Relaxed structures from a DFT study of these cases:
- Al on In's site with added H near the interface of amorphous Al2O3 on amorphous In3GaZn2O8
- Al on In's site near the interface of amorphous Al2O3 on amorphous In3GaZn2O8

They can include metastable forms and reference structures, such as a clean host or a free molecule. Learned potentials proposed many of the starting structures, and made any amorphous part.

A periodic cell (Al52Ga10HIn30O158Zn20, charge -1), relaxed in r2SCAN:
271
Lattice="11 0 0 0 11 0 0 0 26.1985" pbc="T T T"
O 7.539 9.458 0.23
O 0.345 10.041 0.195
In 8.213 3.522 0.424
O 5.522 7.143 0.613
In 2.554 3.714 0.661
Zn 6.986 0.237 0.823
Zn 3.615 0.307 0.786
O 9.224 5.176 1.02
O 5.964 3.173 1.143
Ga 5.718 5.254 1.057
In 3.446 7.431 1.115
In 9.387 9.068 1.092
O 1.29 7.696 1.16
O 3.841 5.198 1.416
In 0.106 5.967 1.486
Zn 0.044 2.399 1.646
O 9.172 2.239 1.708
O 3.267 9.64 1.741
O 3.281 2.013 1.905
Zn 1.328 9.689 1.964
O 1.026 3.959 2.308
O 5.855 0.111 2.397
O 9.437 7.47 2.434
O 8.842 10.519 2.535
O 0.859 0.757 2.558
Zn 8.446 5.725 2.731
In 5.32 2.105 2.798
O 6.517 5.604 2.755
O 3.904 7.221 3.179
Zn 4.102 5.175 3.433
Ga 10.309 0.066 3.506
Ga 2.333 1.512 3.471
Zn 8.862 2.739 3.534
O 0.221 9.409 3.631
In 4.254 9.422 3.598
O 0.548 6.469 3.667
O 7.155 1.973 3.931
O 9.436 4.51 4.06
In 7.247 10.68 4.122
O 4.683 3.51 4.206
Ga 10.174 7.71 4.154
O 6.149 8.896 4.167
O 3.572 0.37 4.272
Zn 2.3 7.09 4.346
In 0.62 4.391 4.395
O 10.039 1.504 4.57
In 6.387 6.872 4.6
O 1.773 2.539 4.902
O 2.62 5.256 4.866
O 8.521 7.114 5.046
O 2.959 8.688 5.242
Zn 1.174 9.44 5.361
O 8.848 10.133 5.535
In 6.328 2.89 5.622
O 6.792 5.002 5.729
O 10.854 8.062 5.928
O 6.351 0.473 5.964
Zn 4.317 0.512 6.057
In 8.916 5.032 6.091
In 3.156 3.838 6.19
O 5.154 6.983 6.334
In 9.121 1.039 6.415
Zn 1.276 1.464 6.511
O 0.096 4.743 6.474
O 4.556 2.389 6.646
O 8.178 2.977 6.729
O 1.363 10.572 6.846
In 8.866 8.434 6.887
Zn 0.382 6.553 7.129
In 3.869 8.296 7.193
Zn 5.778 5.506 7.368
O 10.683 1.718 7.504
O 9.36 6.466 7.672
O 4.301 10.35 7.665
O 2.158 2.762 7.751
O 1.791 7.752 7.956
In 6.434 10.764 7.993
O 7.2 8.785 8.144
O 4.101 4.73 8.234
Ga 0.977 9.488 8.246
O 8.356 0.581 8.346
In 4.051 2.569 8.753
In 7.768 2.794 8.825
In 0.245 3.204 8.757
O 10.213 9.212 8.829
O 5.973 1.715 8.856
O 6.829 4.848 8.914
H 2.279 4.657 9.311
Zn 8.598 5.687 9.265
O 4.34 8.112 9.364
O 9.411 3.917 9.622
O 1.572 4.361 9.91
Zn 2.4 7.464 9.865
O 1.783 9.875 9.855
In 3.9 10.165 9.903
In 9.42 0.119 10.062
In 6.658 8.321 10.136
O 3.34 1.207 10.195
In 5.02 5.168 10.17
O 6.002 10.383 10.316
O 10.851 1.621 10.361
Ga 10.27 8.114 10.4
O 8.62 7.241 10.475
Zn 1.466 0.671 10.633
O 4.82 3.212 10.767
O 0.7 7.077 10.805
Zn 6.11 1.445 10.856
O 8.038 1.647 10.852
O 3.339 6.233 11.132
O 6.135 6.53 11.261
O 9.933 9.596 11.548
In 9.392 2.947 11.72
Ga 3.559 2.333 11.914
In 1.557 5.302 11.869
O 3.726 9.558 12.052
Zn 7.997 6.338 12.155
In 4.542 7.521 12.317
O 2.143 1.154 12.416
O 10.963 4.04 12.381
O 8.047 4.471 12.548
O 6.3 8.699 12.608
O 5.115 1.358 12.713
O 2.962 3.874 12.778
Zn 5.432 10.414 12.783
O 10.038 1.463 13.31
Ga 9.942 8.974 13.289
O 8.714 7.575 13.512
Ga 0.847 1.41 13.641
In 2.41 9.481 13.641
O 0.619 8.351 13.77
O 3.408 7.539 14
Al 0.008 4.199 14.121
O 1.044 5.602 14.09
O 5.684 3.928 14.187
Al 7.562 4.195 14.218
Ga 5.869 2.086 14.252
Zn 3.827 4.511 14.306
O 7.672 2.401 14.489
In 7.151 8.585 14.539
O 6.302 10.535 14.63
O 1.236 10.914 14.636
O 0.96 2.866 14.749
O 9.387 9.923 14.813
O 9.479 4.497 14.961
Al 0.767 7.061 14.965
In 9.144 1.079 15.198
O 7.294 5.669 15.314
O 3.064 9.395 15.719
Al 3.644 7.645 15.834
O 4.044 5.761 15.86
Al 8.98 5.942 15.906
O 10.212 7.231 15.861
O 5.63 7.683 15.892
O 5.209 1.589 15.951
Al 6.121 0.081 16.284
O 2.992 3.527 16.299
Al 5.777 5.844 16.332
O 1.93 6.906 16.252
Al 9.766 8.944 16.293
Al 1.809 10.509 16.298
Al 1.226 2.639 16.511
O 8.07 8.487 16.6
O 10.383 2.056 16.689
Al 2.367 5.197 16.68
O 7.807 0.4 16.774
O 2.054 1.136 16.898
Al 4.512 2.885 16.98
O 0.268 9.705 16.961
O 0.633 4.312 17.051
O 5.724 4.185 17.197
Al 9.772 3.568 17.4
O 5.481 9.845 17.366
O 8.879 5.144 17.488
Al 6.528 8.272 17.457
O 8.025 2.878 17.824
O 6.616 6.411 17.924
O 3.867 7.747 17.856
Al 7.255 4.458 18.085
O 2.575 10.249 18.227
Al 7.897 1.221 18.336
Al 4.08 9.404 18.335
O 2.541 5.304 18.441
O 4.188 2.051 18.477
Al 2.524 1.137 18.73
Al 0.817 9.62 18.695
O 1.412 2.581 18.819
Al 2.7 6.967 18.933
Al 1.091 4.382 19.074
O 6.445 0.608 19.153
O 10.172 3.494 19.189
O 1.312 7.997 19.163
O 6.797 8.555 19.22
O 10.138 9.1 19.301
O 9.308 0.887 19.363
O 0.013 5.759 19.438
Al 10.866 1.859 19.548
O 0.77 0.218 19.571
Al 7.183 6.821 19.665
O 7.477 4.757 19.843
Al 10.64 7.442 19.909
Al 5.061 1.561 19.979
Al 9.408 5.045 19.955
O 8.895 6.818 20.022
O 4.504 9.376 20.13
Al 6.35 10.004 20.278
Al 9.454 10.366 20.276
O 3.325 0.898 20.412
O 3.4 6.796 20.544
O 5.9 6.405 20.844
O 1.802 4.329 20.902
O 5.907 2.846 20.969
O 7.939 10.222 21.064
O 0.407 1.917 21.287
Al 6.109 4.651 21.308
Al 4.794 7.778 21.292
O 5.543 0.379 21.378
Al 0.927 0.204 21.489
O 2.044 9.827 21.54
Al 3.764 10.493 21.484
O 9.813 4.642 21.63
Al 2.912 5.511 21.639
O 0.117 7.433 21.624
O 10.378 10.424 21.755
O 6.136 8.792 21.952
Al 1.339 3.113 22.097
O 4.332 4.581 22.186
Al 6.49 1.679 22.318
Al 1.665 8.165 22.392
Al 0.077 5.764 22.531
O 3.591 8.279 22.583
O 8.15 2.297 22.699
Al 7.511 9.584 22.654
O 7.149 4.867 22.818
O 1.856 6.311 22.807
O 2.735 2.428 23.003
Al 8.792 4.118 22.986
O 0.604 4.057 23.347
O 3.95 10.918 23.29
O 1.005 0.426 23.434
Al 10.402 9.99 23.447
Al 4.117 3.416 23.512
O 8.929 8.897 23.467
O 6.974 0.079 23.552
O 5.559 2.401 23.68
O 9.755 5.887 23.754
Al 2.634 0.876 23.891
O 0.704 8.804 23.858
O 4.942 6.41 24.06
Al 6.495 5.751 24.234
Al 4.085 7.882 24.216
Al 8.555 1.544 24.28
Al 9.181 7.376 24.421
Al 5.374 10.78 24.355
O 9.811 0.322 24.571
O 9.318 3.358 24.607
O 7.487 7.108 24.836
O 5.329 9.075 24.815
Al 0.049 3.828 24.987
O 3.974 3.38 25.291
O 2.759 8.014 25.347
Al 0.52 0.583 25.376
O 2.338 0.612 25.565
O 7.439 1.778 25.649
Al 5.651 2.567 25.589
O 6.553 4.594 25.567
Al 0.966 8.38 25.63
O 5.157 0.754 25.817
O 10.207 7.766 25.785
Al 6.494 8.204 25.838
O 0.426 2.305 25.869
O 0.993 4.928 25.989

A periodic cell (Al52Ga10HIn30O158Zn20, charge -1), relaxed in r2SCAN:
271
Lattice="11 0 0 0 11 0 0 0 26.1985" pbc="T T T"
O 7.536 9.477 0.217
O 0.322 10.059 0.176
In 8.203 3.528 0.405
In 2.532 3.745 0.642
O 5.525 7.162 0.604
Zn 6.967 0.248 0.82
Zn 3.591 0.325 0.757
O 9.179 5.205 0.991
Ga 5.706 5.269 1.031
O 5.945 3.183 1.143
In 3.443 7.462 1.093
O 1.287 7.727 1.138
In 9.382 9.098 1.08
O 3.83 5.227 1.39
In 0.061 6.019 1.423
Zn 0.021 2.398 1.617
O 9.151 2.233 1.686
O 3.251 9.675 1.731
O 3.268 2.026 1.886
Zn 1.31 9.691 1.951
O 0.996 3.97 2.25
O 5.855 0.095 2.408
O 9.415 7.492 2.417
O 0.825 0.75 2.528
O 8.835 10.523 2.552
Zn 8.413 5.742 2.71
In 5.305 2.092 2.792
O 6.472 5.619 2.758
O 3.91 7.278 3.15
Ga 2.309 1.471 3.418
Zn 4.165 5.238 3.391
Ga 10.297 0.068 3.53
Zn 8.857 2.732 3.515
O 0.552 6.514 3.603
O 0.226 9.423 3.636
In 4.277 9.454 3.568
O 7.14 1.979 3.915
O 9.399 4.519 3.997
Ga 10.178 7.729 4.135
In 7.266 10.692 4.149
O 4.694 3.529 4.194
O 6.144 8.92 4.227
O 3.604 0.414 4.252
In 0.605 4.441 4.297
Zn 2.301 7.123 4.309
O 10.029 1.516 4.583
In 6.409 6.891 4.615
O 1.721 2.508 4.826
O 2.638 5.273 4.764
O 8.536 7.133 5.038
O 2.956 8.724 5.223
Zn 1.176 9.476 5.381
In 6.385 2.889 5.633
O 8.881 10.161 5.555
O 6.83 5.009 5.741
In 3.192 3.691 5.881
O 10.863 8.079 5.916
Zn 4.358 0.509 6.041
O 6.373 0.494 5.979
In 8.96 5.012 6.066
O 0.092 4.834 6.294
O 5.127 6.929 6.326
In 9.202 1.047 6.473
Zn 1.246 1.551 6.555
O 4.603 2.414 6.649
O 8.195 2.968 6.756
In 8.893 8.425 6.884
O 1.255 10.625 6.882
Zn 0.397 6.549 7.085
In 3.886 8.308 7.162
Zn 5.947 5.614 7.414
O 10.691 1.901 7.559
O 2.187 2.95 7.644
O 4.303 10.351 7.631
O 9.365 6.431 7.674
O 1.819 7.717 7.912
In 6.443 10.764 8.008
O 7.181 8.748 8.063
Ga 0.961 9.437 8.234
O 4.159 4.827 8.33
H 3.252 5.167 8.332
O 8.375 0.561 8.369
In 3.984 2.53 8.704
O 10.2 9.146 8.815
O 5.95 1.727 8.89
In 7.803 2.753 8.857
O 6.806 4.824 8.965
In 0.4 3.05 9.079
Zn 8.657 5.61 9.275
O 4.382 8.101 9.321
O 9.462 3.86 9.697
Zn 2.375 7.509 9.878
O 1.806 9.656 9.874
In 3.934 10.158 9.899
O 3.162 1.114 10.001
In 6.609 8.243 10.042
In 9.282 0.043 10.161
O 6.055 10.317 10.234
In 5.022 5.103 10.326
O 10.806 1.411 10.436
O 1.88 3.724 10.368
Ga 10.231 8.037 10.37
O 8.572 7.191 10.458
Zn 1.407 0.413 10.685
O 4.665 3.144 10.74
O 0.624 6.904 10.668
Zn 6.005 1.502 10.91
O 7.974 1.655 10.872
O 3.303 6.265 11.113
O 6.12 6.515 11.302
O 9.933 9.508 11.549
Ga 3.005 2.662 11.552
In 9.312 2.911 11.817
In 1.493 5.28 11.858
O 3.728 9.559 12.041
Zn 7.982 6.335 12.177
O 2.076 1.233 12.34
In 4.52 7.526 12.326
O 10.871 4.031 12.446
O 8.007 4.474 12.615
O 6.287 8.661 12.645
O 5.278 1.258 12.708
O 2.92 4.001 12.842
Zn 5.493 10.388 12.827
O 10.009 1.403 13.329
Ga 9.939 8.947 13.315
O 8.72 7.544 13.54
Ga 0.828 1.419 13.63
In 2.442 9.474 13.658
O 0.632 8.355 13.768
O 3.409 7.544 14.021
O 0.977 5.626 14.093
Ga 5.877 2.062 14.217
O 5.684 3.911 14.236
Al 10.977 4.212 14.177
Al 7.537 4.189 14.29
Zn 3.836 4.474 14.36
O 7.682 2.401 14.529
In 7.145 8.532 14.567
O 1.283 10.931 14.61
O 6.34 10.464 14.693
O 0.934 2.859 14.76
O 9.396 9.906 14.833
Al 0.762 7.074 14.98
O 9.47 4.475 15.085
In 9.138 1.062 15.229
O 7.286 5.678 15.361
O 3.07 9.396 15.739
O 5.229 1.576 15.945
O 4.038 5.764 15.889
O 10.218 7.241 15.889
Al 3.642 7.644 15.855
O 5.62 7.679 15.925
Al 8.966 5.974 15.967
Al 6.134 0.072 16.306
O 2.995 3.525 16.296
O 1.928 6.91 16.262
Al 9.762 8.947 16.321
Al 1.813 10.519 16.288
Al 5.76 5.847 16.372
Al 1.224 2.638 16.521
O 8.076 8.444 16.629
O 10.386 2.05 16.715
Al 2.369 5.198 16.685
O 7.822 0.382 16.808
O 2.059 1.138 16.893
Al 4.521 2.87 16.967
O 0.636 4.323 17.04
O 0.274 9.721 16.954
O 5.714 4.183 17.222
Al 9.764 3.594 17.361
O 5.484 9.847 17.396
Al 6.522 8.273 17.48
O 8.874 5.177 17.554
O 8.022 2.893 17.809
O 3.858 7.752 17.869
O 6.595 6.412 17.957
Al 7.243 4.463 18.107
O 2.573 10.258 18.236
Al 7.895 1.242 18.345
Al 4.072 9.409 18.342
O 2.535 5.308 18.445
O 4.183 2.044 18.468
Al 2.522 1.141 18.724
Al 0.816 9.633 18.688
O 1.412 2.589 18.802
Al 2.685 6.972 18.935
Al 1.079 4.389 19.065
O 6.443 0.628 19.161
O 10.176 3.51 19.166
O 1.304 8.011 19.164
O 6.795 8.562 19.239
O 10.126 9.113 19.281
O 9.299 0.905 19.373
O 0.013 5.775 19.434
Al 10.858 1.872 19.523
O 0.761 0.23 19.557
Al 7.177 6.83 19.683
O 7.464 4.758 19.864
Al 9.403 5.056 19.928
Al 10.63 7.455 19.903
Al 5.048 1.57 19.976
O 8.889 6.829 20.024
O 4.499 9.386 20.136
Al 6.343 10.019 20.28
Al 9.443 10.375 20.265
O 3.314 0.909 20.414
O 3.392 6.807 20.544
O 1.795 4.337 20.894
O 5.892 6.417 20.858
O 5.884 2.858 20.966
O 7.932 10.234 21.066
O 0.398 1.928 21.268
Al 6.099 4.661 21.307
Al 4.787 7.791 21.291
O 5.533 0.389 21.38
Al 0.916 0.216 21.467
O 2.033 9.84 21.532
Al 3.753 10.501 21.481
O 9.801 4.654 21.612
Al 2.902 5.52 21.634
O 0.106 7.449 21.618
O 10.372 10.428 21.739
O 6.127 8.806 21.962
Al 1.328 3.12 22.082
O 4.321 4.594 22.19
Al 6.473 1.696 22.306
Al 1.655 8.175 22.381
Al 0.065 5.774 22.513
O 3.581 8.297 22.575
O 8.133 2.307 22.682
Al 7.507 9.595 22.654
O 7.139 4.873 22.816
O 1.844 6.322 22.797
O 2.721 2.435 22.993
Al 8.781 4.12 22.965
O 0.59 4.065 23.328
O 3.939 10.928 23.289
O 0.984 0.436 23.42
Al 10.396 10.007 23.432
Al 4.101 3.421 23.504
O 8.926 8.909 23.466
O 6.976 0.096 23.554
O 5.543 2.404 23.677
O 9.753 5.896 23.745
O 0.694 8.816 23.847
Al 2.615 0.883 23.875
O 4.938 6.433 24.058
Al 6.487 5.764 24.224
Al 4.085 7.907 24.204
Al 8.521 1.539 24.261
Al 5.368 10.8 24.347
Al 9.181 7.383 24.412
O 9.793 0.336 24.556
O 9.298 3.369 24.591
O 7.485 7.117 24.829
O 5.328 9.095 24.808
Al 0.027 3.848 24.964
O 3.956 3.392 25.284
O 2.757 8.044 25.332
Al 0.497 0.603 25.356
O 2.313 0.625 25.548
O 7.419 1.79 25.641
Al 5.635 2.582 25.586
O 6.53 4.6 25.556
Al 0.961 8.404 25.612
O 5.145 0.766 25.816
O 0.412 2.327 25.847
O 10.205 7.765 25.784
Al 6.495 8.219 25.825
O 0.968 4.959 25.957

A periodic cell (Al52Ga10HIn30O158Zn20, charge +1), relaxed in r2SCAN:
271
Lattice="11 0 0 0 11 0 0 0 26.1985" pbc="T T T"
O 0.932 4.895 0.024
O 7.527 9.465 0.236
O 0.336 10.122 0.2
In 8.273 3.501 0.338
O 5.565 7.109 0.611
In 2.571 3.685 0.709
Zn 6.875 0.205 0.837
Zn 3.583 0.335 0.769
Ga 5.726 5.222 1.049
O 9.147 5.194 1.063
In 3.488 7.465 1.098
In 9.383 9.203 1.102
O 5.967 3.174 1.177
O 1.34 7.814 1.167
In 10.913 6.27 1.318
O 3.842 5.211 1.422
Zn 0.036 2.329 1.596
O 9.174 2.253 1.699
O 3.3 9.667 1.71
O 3.37 1.988 1.887
Zn 1.364 9.777 1.973
O 9.36 7.534 2.402
O 5.845 0.071 2.478
O 0.886 0.715 2.591
O 1.311 3.427 2.588
O 8.821 10.561 2.593
In 5.306 2.098 2.832
O 6.454 5.62 2.802
Zn 8.399 5.694 2.777
O 3.93 7.311 3.16
Zn 4.167 5.251 3.398
Ga 10.329 0.081 3.513
Ga 2.245 1.758 3.456
Zn 8.844 2.718 3.519
O 0.517 6.458 3.516
O 0.186 9.396 3.619
In 4.269 9.537 3.565
O 7.131 1.98 3.945
O 9.426 4.485 4.043
Ga 10.163 7.701 4.1
O 3.51 0.479 4.229
Zn 2.259 7.16 4.202
In 7.256 10.701 4.176
O 4.698 3.556 4.264
O 6.091 8.943 4.335
In 0.631 4.419 4.353
O 10.031 1.506 4.57
In 6.376 6.894 4.604
O 2.619 5.337 4.751
O 8.505 7.109 5
O 1.852 2.591 5.139
O 2.874 8.759 5.198
Zn 1.108 9.506 5.37
O 8.798 10.181 5.624
In 6.32 2.805 5.688
O 6.818 4.97 5.727
O 6.249 0.511 5.944
O 10.828 8.053 5.876
Zn 4.223 0.486 6.016
In 3.339 3.949 6.013
In 8.946 4.948 6.089
O 4.984 6.824 6.217
O 0.116 4.893 6.319
In 9.339 1.036 6.498
O 4.414 2.341 6.684
Zn 1.369 1.583 6.764
O 8.134 2.92 6.767
In 8.879 8.387 6.823
O 0.854 10.69 6.828
Zn 0.383 6.583 7.103
In 3.84 8.263 7.079
O 10.682 2.315 7.294
Zn 5.76 5.471 7.307
O 4.27 10.283 7.592
O 9.332 6.416 7.658
O 1.753 7.811 7.91
O 7.126 8.677 7.921
In 6.478 10.719 7.894
O 3.949 4.641 8.088
Ga 0.896 9.522 8.235
O 8.439 0.54 8.357
O 2.038 2.051 8.596
O 6.011 1.665 8.778
In 4.07 2.47 8.79
O 10.164 9.152 8.835
In 7.744 2.741 8.857
O 6.718 4.88 8.882
In 0.168 3.144 9.057
H 2.221 4.638 9.16
Zn 8.542 5.639 9.232
O 4.353 7.956 9.205
O 9.269 3.888 9.733
O 1.397 4.714 9.677
O 1.822 9.976 9.735
Zn 2.288 7.37 9.776
In 6.629 8.159 9.894
In 3.939 9.987 9.859
In 4.888 5.25 10.06
O 6.123 10.177 10.096
In 9.306 0.074 10.186
Zn 1.651 0.867 10.299
O 3.905 0.983 10.385
O 10.759 1.519 10.388
O 8.557 7.205 10.422
Ga 10.202 8.086 10.397
O 4.65 3.336 10.672
Zn 5.974 1.162 10.774
O 7.897 1.575 10.9
O 0.657 7.137 10.855
O 3.28 6.287 11.086
O 6.078 6.556 11.182
O 9.827 9.549 11.548
In 9.229 2.907 11.821
In 1.531 5.305 11.849
Ga 3.633 2.396 11.965
O 3.713 9.504 12.022
O 2.059 1.401 12.143
Zn 7.932 6.373 12.149
O 10.928 3.986 12.285
In 4.544 7.492 12.338
O 7.96 4.503 12.532
O 6.22 8.7 12.707
O 5.103 1.372 12.779
O 2.994 3.966 12.787
Zn 5.323 10.403 12.942
O 10.008 1.429 13.278
Ga 9.895 8.974 13.303
Ga 0.846 1.454 13.484
O 8.671 7.582 13.498
In 2.387 9.404 13.611
O 0.575 8.372 13.775
Al 10.964 4.21 14.036
O 0.952 5.641 13.977
O 3.384 7.48 13.998
O 5.673 3.935 14.22
Al 7.536 4.231 14.226
Ga 5.888 2.096 14.292
Zn 3.826 4.551 14.35
O 7.694 2.427 14.454
O 1.36 10.996 14.505
In 7.125 8.584 14.583
O 0.927 2.88 14.664
O 6.301 10.562 14.674
O 9.382 9.941 14.814
O 9.443 4.539 14.865
Al 0.729 7.052 14.944
In 9.141 1.093 15.202
O 7.273 5.703 15.317
O 3.033 9.378 15.681
O 10.184 7.244 15.847
O 4.044 5.771 15.911
Al 8.972 5.938 15.884
Al 3.623 7.634 15.852
O 5.614 7.696 15.924
O 5.226 1.609 15.983
O 1.9 6.87 16.216
Al 1.809 10.547 16.228
Al 6.125 0.099 16.33
O 2.985 3.534 16.264
Al 9.758 8.96 16.298
Al 1.201 2.652 16.422
Al 5.777 5.862 16.37
O 8.058 8.521 16.607
O 10.371 2.088 16.655
Al 2.352 5.188 16.706
O 7.816 0.419 16.791
O 2.01 1.161 16.879
O 0.277 9.736 16.914
Al 4.509 2.912 16.985
O 0.633 4.298 17.05
O 5.734 4.198 17.224
O 5.475 9.853 17.39
Al 9.783 3.568 17.454
O 8.884 5.132 17.453
Al 6.529 8.286 17.482
O 8.036 2.881 17.866
O 6.637 6.424 17.948
O 3.837 7.761 17.854
Al 7.274 4.466 18.104
O 2.578 10.274 18.2
Al 7.905 1.226 18.361
Al 4.069 9.414 18.35
O 4.17 2.062 18.468
O 2.535 5.304 18.459
Al 2.511 1.146 18.718
Al 0.824 9.632 18.659
O 1.414 2.583 18.878
Al 2.699 6.969 18.949
Al 1.103 4.374 19.118
O 6.445 0.609 19.169
O 10.173 3.501 19.243
O 1.317 8.01 19.152
O 6.818 8.565 19.24
O 10.143 9.097 19.27
O 9.318 0.888 19.38
O 0.018 5.752 19.478
O 0.776 0.214 19.577
Al 10.875 1.862 19.585
Al 7.212 6.833 19.685
O 7.507 4.767 19.868
Al 10.665 7.449 19.926
Al 5.044 1.557 19.958
Al 9.426 5.053 20.048
O 8.916 6.829 20.081
O 4.517 9.377 20.14
Al 6.366 10.008 20.295
Al 9.466 10.352 20.268
O 3.343 0.878 20.401
O 3.418 6.796 20.548
O 5.894 2.862 20.939
O 1.806 4.34 20.936
O 5.918 6.412 20.855
O 7.958 10.219 21.084
O 0.407 1.915 21.324
Al 6.108 4.666 21.306
Al 4.81 7.782 21.287
O 5.554 0.385 21.405
Al 0.935 0.199 21.479
Al 3.774 10.485 21.496
O 0.174 7.427 21.636
O 2.06 9.836 21.566
O 9.803 4.655 21.747
Al 2.939 5.514 21.651
O 10.398 10.398 21.744
O 6.153 8.79 21.959
Al 1.361 3.108 22.125
O 4.351 4.576 22.201
Al 6.429 1.727 22.269
Al 1.701 8.167 22.408
Al 0.158 5.773 22.6
O 3.626 8.296 22.582
O 8.12 2.182 22.716
Al 7.551 9.524 22.653
O 7.168 4.807 22.816
O 1.932 6.334 22.839
O 2.768 2.394 22.984
Al 8.735 3.913 22.951
O 3.96 10.901 23.315
O 0.989 0.421 23.449
O 0.716 4.076 23.402
Al 10.44 9.984 23.435
Al 4.114 3.41 23.526
O 8.974 8.872 23.48
O 7.022 10.995 23.633
O 5.559 2.384 23.689
Al 2.633 0.863 23.888
O 0.731 8.812 23.883
O 10.081 5.989 23.966
O 5.004 6.407 24.057
Al 8.342 1.228 24.244
Al 6.545 5.719 24.232
Al 4.118 7.861 24.204
Al 5.372 10.742 24.377
Al 9.265 7.393 24.473
O 9.784 0.276 24.564
O 9.301 3.498 24.601
O 7.561 7.066 24.845
O 5.357 9.042 24.827
Al 0.011 3.959 24.996
Al 0.487 0.648 25.336
O 3.971 3.38 25.307
O 2.796 8.028 25.343
O 2.313 0.672 25.565
Al 5.652 2.58 25.611
O 6.542 4.548 25.562
Al 1.024 8.48 25.645
O 7.423 1.749 25.663
O 5.163 0.736 25.833
O 0.376 2.361 25.839
Al 6.536 8.163 25.828
O 10.234 7.826 25.892
